Relaxed surfaces of CoB2Fe2 (Cmmm)

Miller indices refer to the conventional cell with roughly a = 2.9 Å, b = 10.3 Å, c = 2.9 Å. A slab's termination, or an adsorbate's site, needn't be the most stable one. Unless it was free, the lattice is the bulk crystal's, which may come from another functional.

A (111) slab (12 B, 6 Co and 12 Fe atoms, net moment 39.7 μB), relaxed in r2SCAN:
30
Lattice="4.1121 0 0 -1.0267 5.3569 0 0 0 25.0472" pbc="T T F"
B 1.02 2.924 7.09
Fe 3.12 3.567 7.316
B 2.073 1.695 7.613
Co 1.037 4.934 7.627
Fe 0.03 1.059 7.758
B 3.059 2.415 9.042
Fe 1.036 3.098 9.236
Co 3.082 4.558 9.519
Fe 2.045 0.67 9.763
B -0.012 1.314 9.912
B 1.011 2.078 11.12
Fe 3.067 2.718 11.219
Co 1.016 4.174 11.523
Fe -0.012 0.272 11.798
B 2.044 0.898 11.931
B 3.079 1.697 13.117
Fe 1.022 2.323 13.249
Co 3.08 3.778 13.524
Fe 1.029 5.234 13.828
B -0.001 0.517 13.927
B 1.023 1.281 15.135
Fe 3.077 1.925 15.285
Co 1.014 3.394 15.529
Fe 3.059 4.854 15.812
B 2.063 0.18 16.005
Fe 0.98 1.536 17.289
B 3.049 0.9 17.434
Co 3.059 3.018 17.42
Fe 0.976 4.385 17.732
B 3.076 5.028 17.957

A (101) slab (22 B, 11 Co and 22 Fe atoms, net moment 72.9 μB), relaxed in r2SCAN:
55
Lattice="4.1121 0 0 0 10.5147 0 0 0 24.4203" pbc="T T F"
B 1.038 3.194 7.09
B 1.038 7.321 7.09
Fe 3.049 3.858 7.181
Fe 3.049 6.657 7.181
Co 1.023 5.257 7.267
B 4.096 2.088 7.833
B 4.096 8.427 7.833
Fe 2.027 1.473 8.098
Fe 2.027 9.041 8.098
Co 4.097 0 8.215
B 3.106 3.053 9.094
B 3.106 7.462 9.094
Fe 1.016 3.757 9.168
Co 3.081 5.257 9.194
Fe 1.016 6.757 9.168
Co 2.063 0 10.137
Fe 0.014 1.478 10.12
Fe 0.014 9.037 10.12
B 2.068 2.131 10.165
B 2.068 8.384 10.165
B 1.041 3.113 11.211
Fe 3.096 3.759 11.179
Co 1.036 5.257 11.207
Fe 3.096 6.756 11.179
B 1.041 7.402 11.211
Co 0.005 0 12.21
Fe 2.062 1.458 12.21
B 0.005 2.095 12.21
B 0.005 8.42 12.21
Fe 2.062 9.057 12.21
B 3.082 3.113 13.21
Fe 1.027 3.759 13.241
Co 3.087 5.257 13.213
Fe 1.027 6.756 13.241
B 3.082 7.402 13.21
Co 2.06 0 14.284
Fe 4.109 1.478 14.3
B 2.055 2.131 14.255
B 2.055 8.384 14.255
Fe 4.109 9.037 14.3
Co 1.042 5.257 15.227
B 1.017 3.053 15.327
Fe 3.107 3.757 15.253
Fe 3.107 6.757 15.253
B 1.017 7.462 15.327
Co 0.026 0 16.206
Fe 2.096 1.473 16.322
Fe 2.096 9.041 16.322
B 0.027 2.088 16.587
B 0.027 8.427 16.587
Fe 1.074 3.858 17.239
Co 3.1 5.257 17.153
Fe 1.074 6.657 17.239
B 3.085 3.194 17.33
B 3.085 7.321 17.33

A (131) slab (24 B, 12 Co and 24 Fe atoms, net moment 80.4 μB), relaxed in r2SCAN:
60
Lattice="4.1121 0 0 2.0643 12.1904 0 0 0 24.7806" pbc="T T F"
Co 2.065 12.159 7.304
B 3.067 3.292 7.816
B 4.108 9.323 7.773
Fe 2.085 1.383 7.915
Fe 3.133 7.401 7.908
B 4.129 1.972 7.964
B 5.144 8.024 8.089
Fe 1.057 3.851 8.211
Fe 2.106 9.875 8.17
Co 4.119 11.167 8.714
Co 3.074 5.032 8.899
B 0.998 2.173 9.524
Fe 5.132 6.352 9.493
B 2.032 8.259 9.533
Fe 4.101 0.267 9.596
B 2.041 0.803 9.936
Fe 3.089 2.732 9.919
B 3.079 6.893 9.922
Fe 4.121 8.859 9.918
Co 1.026 4.005 10.636
Co 2.057 10.111 10.612
B 3.066 1.13 11.337
B 4.122 7.219 11.305
Fe 4.109 11.39 11.343
Fe 3.086 5.3 11.373
Fe 1.017 1.699 11.639
Fe 2.056 7.786 11.63
B 1.036 5.852 11.672
B 2.051 11.946 11.7
Co 3.079 2.978 12.394
Co 4.113 9.065 12.387
B 1.029 0.097 13.081
B 2.044 6.192 13.108
Fe 2.063 10.345 13.141
Fe 1.024 4.258 13.15
Fe 3.083 0.654 13.437
Fe 4.106 6.744 13.407
B 4.126 10.914 13.443
B 3.07 4.824 13.476
Co 2.054 8.039 14.144
Co 1.023 1.932 14.169
B 5.151 11.241 14.844
Fe 3.071 3.184 14.862
B 4.113 5.151 14.858
Fe 4.103 9.312 14.862
B 1.048 3.784 15.247
Fe 3.091 11.777 15.185
Fe 2.06 5.691 15.288
B 2.082 9.87 15.257
Co 4.118 7.012 15.882
Co 3.073 0.877 16.066
Fe 0.974 2.169 16.611
Fe 2.023 8.193 16.57
B 2.048 4.02 16.692
B 3.063 10.071 16.816
Fe 4.059 4.642 16.873
Fe 5.107 10.66 16.866
B 3.085 2.72 17.008
B 4.126 8.752 16.965
Co 3.079 12.075 17.476

A (041) slab (12 B, 6 Co and 12 Fe atoms, net moment 40.3 μB), relaxed in r2SCAN:
30
Lattice="2.9058 0 0 1.4529 7.8424 0 0 0 24.6311" pbc="T T F"
B 2.905 1.412 7.103
B 1.453 2.088 7.382
Fe 2.905 3.623 7.427
Co 1.453 5.593 7.54
Fe 2.906 7.78 7.608
B 1.453 7.138 8.998
Fe 2.906 1.49 9.279
Co 1.453 3.499 9.378
Fe 2.906 5.607 9.519
B 2.906 7.802 9.766
B 1.453 4.951 10.987
Fe 1.453 7.141 11.205
Co 1.453 1.356 11.353
Fe 2.906 3.437 11.464
B 2.906 5.618 11.716
B 1.453 2.796 12.915
Fe 1.453 4.977 13.168
Co 2.906 7.058 13.278
Fe 2.906 1.273 13.426
B 2.906 3.463 13.644
B 1.453 0.613 14.865
Fe 1.453 2.807 15.112
Co 2.906 4.916 15.253
Fe 1.453 6.924 15.352
B 2.906 1.276 15.633
Fe 1.453 0.634 17.023
Co 2.906 2.821 17.092
Fe 1.453 4.792 17.204
B 2.906 6.326 17.249
B 1.453 7.002 17.528
